Relaxed structures from a DFT study of trisilylamine adsorbed on bare Si(100), with buckled dimers (p(2×2))

They can include metastable forms and reference structures, such as a clean host or a free molecule. Learned potentials proposed many of the starting structures, and made any amorphous part.

A slab (H25NSi59), relaxed in r2SCAN+rVV10 with the first 32 atoms held:
85
Lattice="10.8715 0 0 0 10.8715 0 0 0 30" pbc="T T F"
H 0.814 0.797 5.007
H 6.227 0.815 5
H 1.92 1.904 5.007
H 7.338 1.927 5
H 3.515 3.532 5.007
H 8.969 3.509 5
H 4.622 4.638 5.007
H 10.08 4.62 5
H 6.25 6.233 5.007
H 0.791 6.251 5
H 7.356 7.339 5.007
H 1.903 7.362 5
H 3.533 8.945 5
H 8.951 8.968 5.007
H 4.644 10.056 5
H 10.057 10.074 5.007
Si 0 0 5.929
Si 5.436 0 5.929
Si 2.718 2.718 5.929
Si 8.154 2.718 5.929
Si 0 5.436 5.929
Si 5.436 5.436 5.929
Si 2.718 8.154 5.929
Si 8.154 8.154 5.929
Si 4.077 1.359 7.287
Si 9.513 1.359 7.287
Si 1.359 4.077 7.287
Si 6.795 4.077 7.287
Si 4.077 6.795 7.287
Si 9.513 6.795 7.287
Si 1.359 9.513 7.287
Si 6.795 9.513 7.287
Si 8.139 0.016 8.635
Si 5.476 2.677 8.633
Si 10.832 2.76 8.647
Si 2.712 5.442 8.647
Si 8.165 5.429 8.65
Si 0.055 8.102 8.636
Si 5.391 8.196 8.646
Si 2.724 10.861 8.651
Si 1.345 1.387 9.923
Si 4.1 4.047 9.908
Si 6.76 6.805 9.915
Si 9.537 9.492 9.87
Si 6.806 1.345 10.082
Si 9.505 4.105 10.1
Si 1.388 6.774 10.102
Si 4.049 9.524 10.103
Si 5.422 5.429 11.247
Si 8.165 8.162 11.196
Si 10.857 10.859 11.214
Si 2.721 2.726 11.252
Si 5.412 0.024 11.486
Si 8.135 2.734 11.477
Si 0.029 5.43 11.518
Si 2.725 8.139 11.529
Si 9.633 1.375 12.714
Si 9.525 6.96 12.721
Si 6.793 9.397 12.699
Si 4.09 1.523 12.789
Si 1.432 3.953 12.781
Si 6.642 4.064 12.763
Si 4.206 6.727 12.782
Si 1.206 9.524 12.752
Si 7.479 6.122 13.444
Si 2.014 0.719 13.472
Si 8.809 10.22 13.481
Si 3.349 4.818 13.923
Si 5.932 7.71 14.1
Si 0.41 2.277 14.15
Si 10.39 8.629 14.192
Si 5.048 3.132 14.269
H 1.799 7.213 14.425
H 0.156 5.464 15.157
Si 1.273 6.362 15.504
N 2.77 5.276 15.733
H 2.564 2.571 15.884
H 3.753 7.692 16.192
H 5.285 5.757 16.509
Si 2.567 3.77 16.731
Si 3.932 6.311 16.677
H 1.118 7.021 16.82
H 1.296 3.947 17.473
H 3.708 3.739 17.675
H 3.484 6.226 18.089

A slab (H25NSi59), relaxed in r2SCAN+rVV10 with the first 32 atoms held:
85
Lattice="10.8715 0 0 0 10.8715 0 0 0 30" pbc="T T F"
H 0.814 0.797 5.007
H 6.227 0.815 5
H 1.92 1.904 5.007
H 7.338 1.927 5
H 3.515 3.532 5.007
H 8.969 3.509 5
H 4.622 4.638 5.007
H 10.08 4.62 5
H 6.25 6.233 5.007
H 0.791 6.251 5
H 7.356 7.339 5.007
H 1.903 7.362 5
H 3.533 8.945 5
H 8.951 8.968 5.007
H 4.644 10.056 5
H 10.057 10.074 5.007
Si 0 0 5.929
Si 5.436 0 5.929
Si 2.718 2.718 5.929
Si 8.154 2.718 5.929
Si 0 5.436 5.929
Si 5.436 5.436 5.929
Si 2.718 8.154 5.929
Si 8.154 8.154 5.929
Si 4.077 1.359 7.287
Si 9.513 1.359 7.287
Si 1.359 4.077 7.287
Si 6.795 4.077 7.287
Si 4.077 6.795 7.287
Si 9.513 6.795 7.287
Si 1.359 9.513 7.287
Si 6.795 9.513 7.287
Si 8.142 0.004 8.644
Si 5.479 2.677 8.632
Si 10.831 2.763 8.643
Si 2.714 5.444 8.649
Si 8.174 5.427 8.641
Si 0.04 8.108 8.649
Si 5.39 8.197 8.64
Si 2.718 10.867 8.648
Si 1.331 1.385 9.921
Si 4.094 4.035 9.91
Si 6.765 6.798 9.893
Si 9.516 9.475 9.921
Si 6.817 1.349 10.074
Si 9.515 4.115 10.095
Si 1.388 6.781 10.098
Si 4.045 9.528 10.088
Si 5.445 5.418 11.212
Si 8.108 8.138 11.25
Si 10.853 10.863 11.24
Si 2.696 2.731 11.256
Si 5.398 0.041 11.457
Si 8.165 2.73 11.466
Si 0.044 5.432 11.519
Si 2.721 8.152 11.518
Si 9.674 1.427 12.746
Si 6.666 4.05 12.736
Si 4.203 6.706 12.704
Si 6.78 9.477 12.714
Si 4.087 1.524 12.764
Si 1.446 3.976 12.799
Si 9.551 6.949 12.75
Si 1.219 9.537 12.768
Si 8.825 10.275 13.447
Si 2.03 0.732 13.489
Si 7.565 6.044 13.479
Si 3.35 4.841 13.939
Si 5.957 7.696 14.033
Si 0.458 2.308 14.196
Si 5.048 3.138 14.217
Si 10.358 8.685 14.176
H 1.479 7.026 14.323
H 3.446 7.824 15.405
H 5.347 5.61 15.511
Si 1.435 6.358 15.638
H 0.284 5.423 15.695
N 2.956 5.423 15.655
Si 4.524 6.851 15.801
H 2.696 2.866 16.449
H 1.414 7.287 16.786
Si 3.096 4.202 16.942
H 4.738 7.099 17.255
H 4.48 4.19 17.46
H 2.16 4.648 18.007

A slab (H25NSi59), relaxed in r2SCAN+rVV10 with the first 32 atoms held:
85
Lattice="10.8715 0 0 0 10.8715 0 0 0 30" pbc="T T F"
H 0.814 0.797 5.007
H 6.227 0.815 5
H 1.92 1.904 5.007
H 7.338 1.927 5
H 3.515 3.532 5.007
H 8.969 3.509 5
H 4.622 4.638 5.007
H 10.08 4.62 5
H 6.25 6.233 5.007
H 0.791 6.251 5
H 7.356 7.339 5.007
H 1.903 7.362 5
H 3.533 8.945 5
H 8.951 8.968 5.007
H 4.644 10.056 5
H 10.057 10.074 5.007
Si 0 0 5.929
Si 5.436 0 5.929
Si 2.718 2.718 5.929
Si 8.154 2.718 5.929
Si 0 5.436 5.929
Si 5.436 5.436 5.929
Si 2.718 8.154 5.929
Si 8.154 8.154 5.929
Si 4.077 1.359 7.287
Si 9.513 1.359 7.287
Si 1.359 4.077 7.287
Si 6.795 4.077 7.287
Si 4.077 6.795 7.287
Si 9.513 6.795 7.287
Si 1.359 9.513 7.287
Si 6.795 9.513 7.287
Si 8.139 0.015 8.635
Si 5.477 2.678 8.633
Si 10.83 2.763 8.646
Si 2.712 5.442 8.648
Si 0.053 8.099 8.636
Si 5.394 8.194 8.647
Si 2.725 10.861 8.65
Si 8.166 5.43 8.651
Si 1.349 1.394 9.916
Si 4.108 4.054 9.908
Si 6.769 6.81 9.922
Si 9.535 9.49 9.87
Si 6.809 1.349 10.082
Si 9.502 4.106 10.103
Si 1.381 6.766 10.103
Si 4.05 9.521 10.1
Si 2.725 2.733 11.247
Si 8.168 8.169 11.214
Si 10.865 10.861 11.197
Si 5.43 5.434 11.252
Si 5.421 0.019 11.477
Si 8.132 2.742 11.486
Si 0.016 5.43 11.53
Si 2.724 8.126 11.519
Si 9.63 1.363 12.699
Si 6.78 9.393 12.715
Si 1.194 9.5 12.723
Si 4.09 1.512 12.762
Si 1.429 3.949 12.783
Si 6.633 4.063 12.788
Si 4.204 6.722 12.78
Si 9.503 6.948 12.753
Si 2.032 0.675 13.444
Si 7.436 6.139 13.472
Si 8.806 10.217 13.48
Si 3.34 4.804 13.921
Si 0.445 2.223 14.101
Si 5.878 7.744 14.151
Si 10.395 8.637 14.194
Si 5.025 3.105 14.268
H 0.952 6.368 14.43
H 2.707 8.001 15.16
Si 1.81 6.883 15.509
N 2.889 5.383 15.734
H 5.595 5.583 15.88
H 0.469 4.407 16.194
H 2.4 2.867 16.503
Si 1.851 4.222 16.676
Si 4.399 5.575 16.73
H 1.151 7.041 16.824
H 4.225 6.84 17.482
H 4.429 4.427 17.665
H 1.94 4.666 18.089

A slab (H25NSi59), relaxed in r2SCAN+rVV10 with the first 32 atoms held:
85
Lattice="10.8715 0 0 0 10.8715 0 0 0 30" pbc="T T F"
H 0.814 0.797 5.007
H 6.227 0.815 5
H 1.92 1.904 5.007
H 7.338 1.927 5
H 3.515 3.532 5.007
H 8.969 3.509 5
H 4.622 4.638 5.007
H 10.08 4.62 5
H 6.25 6.233 5.007
H 0.791 6.251 5
H 7.356 7.339 5.007
H 1.903 7.362 5
H 3.533 8.945 5
H 8.951 8.968 5.007
H 4.644 10.056 5
H 10.057 10.074 5.007
Si 0 0 5.929
Si 5.436 0 5.929
Si 2.718 2.718 5.929
Si 8.154 2.718 5.929
Si 0 5.436 5.929
Si 5.436 5.436 5.929
Si 2.718 8.154 5.929
Si 8.154 8.154 5.929
Si 4.077 1.359 7.287
Si 9.513 1.359 7.287
Si 1.359 4.077 7.287
Si 6.795 4.077 7.287
Si 4.077 6.795 7.287
Si 9.513 6.795 7.287
Si 1.359 9.513 7.287
Si 6.795 9.513 7.287
Si 8.142 0.013 8.643
Si 5.482 2.67 8.641
Si 10.828 2.762 8.646
Si 2.709 5.445 8.645
Si 8.169 5.425 8.642
Si 0.044 8.108 8.642
Si 5.391 8.2 8.644
Si 2.727 10.862 8.645
Si 1.342 1.382 9.91
Si 4.102 4.052 9.9
Si 6.781 6.817 9.897
Si 9.534 9.495 9.898
Si 6.814 1.339 10.101
Si 9.491 4.096 10.102
Si 1.377 6.773 10.097
Si 4.056 9.538 10.099
Si 2.716 2.723 11.233
Si 5.449 5.436 11.211
Si 8.152 8.165 11.224
Si 10.869 10.87 11.229
Si 5.426 0.012 11.512
Si 8.144 2.725 11.509
Si 0 5.434 11.508
Si 2.718 8.152 11.498
Si 1.372 3.928 12.749
Si 4.236 6.774 12.708
Si 9.502 6.943 12.747
Si 9.653 1.361 12.758
Si 4.082 1.53 12.775
Si 6.627 4.071 12.77
Si 6.779 9.364 12.762
Si 1.214 9.511 12.756
Si 2.025 0.702 13.484
Si 7.443 6.131 13.481
Si 8.835 10.178 13.497
Si 3.368 4.797 13.637
Si 0.449 2.27 14.196
Si 5.858 7.694 14.194
Si 10.419 8.597 14.192
Si 4.999 3.161 14.275
H 2.936 5.558 15.101
H 10.215 5.433 15.423
H 2.357 8.69 15.986
Si 2.571 5.297 16.601
H 2.128 3.893 16.675
Si 10.533 5.864 16.81
N 1.325 6.409 16.948
H 9.635 6.959 17.231
Si 1.763 8.089 17.208
H 3.846 5.599 17.281
H 0.567 8.841 17.639
H 10.365 4.688 17.7
H 2.797 8.114 18.274

A slab (H25NSi59), relaxed in r2SCAN+rVV10 with the first 32 atoms held:
85
Lattice="10.8715 0 0 0 10.8715 0 0 0 30" pbc="T T F"
H 0.814 0.797 5.007
H 6.227 0.815 5
H 1.92 1.904 5.007
H 7.338 1.927 5
H 3.515 3.532 5.007
H 8.969 3.509 5
H 4.622 4.638 5.007
H 10.08 4.62 5
H 6.25 6.233 5.007
H 0.791 6.251 5
H 7.356 7.339 5.007
H 1.903 7.362 5
H 3.533 8.945 5
H 8.951 8.968 5.007
H 4.644 10.056 5
H 10.057 10.074 5.007
Si 0 0 5.929
Si 5.436 0 5.929
Si 2.718 2.718 5.929
Si 8.154 2.718 5.929
Si 0 5.436 5.929
Si 5.436 5.436 5.929
Si 2.718 8.154 5.929
Si 8.154 8.154 5.929
Si 4.077 1.359 7.287
Si 9.513 1.359 7.287
Si 1.359 4.077 7.287
Si 6.795 4.077 7.287
Si 4.077 6.795 7.287
Si 9.513 6.795 7.287
Si 1.359 9.513 7.287
Si 6.795 9.513 7.287
Si 8.144 0.012 8.644
Si 5.481 2.673 8.643
Si 10.827 2.763 8.642
Si 2.707 5.445 8.644
Si 8.165 5.425 8.645
Si 0.045 8.108 8.643
Si 5.389 8.2 8.64
Si 2.728 10.862 8.645
Si 1.338 1.382 9.905
Si 4.099 4.056 9.903
Si 6.772 6.819 9.897
Si 9.534 9.494 9.902
Si 6.817 1.338 10.099
Si 9.495 4.096 10.099
Si 1.38 6.773 10.098
Si 4.056 9.533 10.098
Si 2.72 2.718 11.232
Si 5.44 5.432 11.22
Si 8.157 8.154 11.217
Si 0.004 10.87 11.231
Si 8.158 2.716 11.506
Si 0.003 5.433 11.508
Si 2.721 8.149 11.503
Si 5.441 10.865 11.504
Si 6.645 4.088 12.733
Si 9.498 6.948 12.728
Si 9.663 1.356 12.763
Si 4.083 1.501 12.758
Si 1.364 3.928 12.766
Si 4.234 6.793 12.751
Si 6.796 9.354 12.758
Si 1.214 9.505 12.763
Si 2.025 0.693 13.498
Si 3.423 4.745 13.5
Si 8.853 10.163 13.484
Si 7.523 6.068 13.648
Si 0.451 2.267 14.213
Si 5.004 3.165 14.189
Si 5.871 7.708 14.22
Si 10.421 8.584 14.199
H 8.108 5.515 15.166
H 3.954 6.032 16.163
Si 7.809 5.915 16.669
H 7.929 7.379 16.744
H 7.279 2.828 16.945
N 6.326 5.279 17.194
H 8.942 5.187 17.287
Si 4.835 6.185 17.35
H 4.939 3.065 17.608
H 5.136 7.607 17.619
Si 6.306 3.607 17.745
H 4.131 5.596 18.519
H 6.708 3.561 19.175

A slab (H25NSi59), relaxed in r2SCAN+rVV10 with the first 32 atoms held:
85
Lattice="10.8715 0 0 0 10.8715 0 0 0 30" pbc="T T F"
H 0.814 0.797 5.007
H 6.227 0.815 5
H 1.92 1.904 5.007
H 7.338 1.927 5
H 3.515 3.532 5.007
H 8.969 3.509 5
H 4.622 4.638 5.007
H 10.08 4.62 5
H 6.25 6.233 5.007
H 0.791 6.251 5
H 7.356 7.339 5.007
H 1.903 7.362 5
H 3.533 8.945 5
H 8.951 8.968 5.007
H 4.644 10.056 5
H 10.057 10.074 5.007
Si 0 0 5.929
Si 5.436 0 5.929
Si 2.718 2.718 5.929
Si 8.154 2.718 5.929
Si 0 5.436 5.929
Si 5.436 5.436 5.929
Si 2.718 8.154 5.929
Si 8.154 8.154 5.929
Si 4.077 1.359 7.287
Si 9.513 1.359 7.287
Si 1.359 4.077 7.287
Si 6.795 4.077 7.287
Si 4.077 6.795 7.287
Si 9.513 6.795 7.287
Si 1.359 9.513 7.287
Si 6.795 9.513 7.287
Si 8.141 0.012 8.644
Si 5.475 2.675 8.64
Si 10.831 2.76 8.642
Si 2.707 5.449 8.643
Si 8.165 5.428 8.646
Si 0.04 8.117 8.643
Si 5.393 8.196 8.646
Si 2.735 10.854 8.642
Si 1.352 1.379 9.895
Si 4.097 4.06 9.903
Si 6.778 6.816 9.912
Si 9.531 9.502 9.911
Si 6.804 1.334 10.093
Si 9.493 4.094 10.095
Si 1.379 6.784 10.091
Si 4.061 9.528 10.105
Si 2.751 2.69 11.213
Si 5.443 5.432 11.231
Si 8.157 8.158 11.241
Si 0.031 10.856 11.215
Si 5.426 0.01 11.515
Si 8.128 2.731 11.49
Si 10.868 5.446 11.492
Si 2.711 8.151 11.511
Si 9.6 1.309 12.7
Si 1.431 3.97 12.687
Si 4.225 6.77 12.733
Si 4.046 1.501 12.761
Si 6.619 4.055 12.782
Si 9.506 6.933 12.768
Si 6.771 9.356 12.771
Si 1.235 9.556 12.75
Si 7.444 6.111 13.49
Si 8.842 10.124 13.493
Si 3.415 4.77 13.669
Si 2.264 0.464 13.909
Si 0.554 2.156 13.928
Si 5.867 7.681 14.196
Si 10.449 8.601 14.18
Si 5.012 3.094 14.272
H 2.987 5.402 15.231
H 2.599 0.112 15.323
H 0.619 5.909 15.323
Si 0.042 2.891 16.08
H 9.707 3.764 16.078
Si 1.716 5.385 16.16
N 1.397 3.817 16.728
H 10.694 1.769 17.032
H 2.177 6.319 17.21
H 2.903 1.733 17.391
Si 2.468 3.057 17.887
H 3.634 3.957 18.056
H 1.77 2.888 19.184
